Relaxed structures from a DFT study of a free-standing 0.67 nm thick (110) film of W (Im-3m); 3 atomic layers, with 7 F atoms/nm² adsorbed in an ordered layer on the top face

They can include metastable forms, forms that only their symmetry keeps from distorting, and reference structures, such as a clean host or a free molecule. Many lattices were held, and may come from another functional.

A film (1 F and 6 W atoms), relaxed in PBEsol:
7
Lattice="1.8318 2.5906 0 -3.6637 2.5906 0 0 0 19.5" pbc="T T F"
W -0.907 2.595 7.502
W -3.655 2.595 7.559
W -1.823 1.298 9.698
W -2.739 3.889 9.653
W -0.914 2.598 11.76
W -3.654 2.593 12.033
F -0.014 0.025 13.916

A film (1 F and 6 W atoms), relaxed in PBEsol:
7
Lattice="1.8318 2.5906 0 -3.6637 2.5906 0 0 0 19.5" pbc="T T F"
W 0.053 0.086 7.552
W -0.866 2.646 7.552
W -1.788 1.353 9.711
W 0.975 1.379 9.711
W -3.492 2.659 11.883
W -0.985 2.664 11.883
F -0.407 1.366 13.457

A film (1 F and 6 W atoms), relaxed in r2SCAN:
7
Lattice="1.8318 2.5906 0 -3.6637 2.5906 0 0 0 19.5" pbc="T T F"
W 0.049 0.085 7.529
W -0.863 2.647 7.529
W -1.786 1.353 9.708
W 0.973 1.379 9.708
W -3.486 2.657 11.899
W -0.991 2.666 11.899
F -0.407 1.366 13.478

A film (1 F and 6 W atoms), relaxed in PBEsol:
7
Lattice="1.8318 2.5906 0 -3.6637 2.5906 0 0 0 19.5" pbc="T T F"
W -0.851 2.534 7.52
W -1.782 5.135 7.526
W -2.681 3.828 9.689
W 0.07 3.825 9.677
W -0.887 2.559 11.821
W -1.644 5.038 11.877
F 0.258 1.75 13.357

A film (1 F and 6 W atoms), relaxed in r2SCAN:
7
Lattice="1.8318 2.5906 0 -3.6637 2.5906 0 0 0 19.5" pbc="T T F"
W -0.852 2.534 7.502
W -1.78 5.134 7.5
W -2.683 3.829 9.685
W 0.071 3.825 9.678
W -0.897 2.566 11.833
W -1.64 5.035 11.902
F 0.264 1.745 13.367
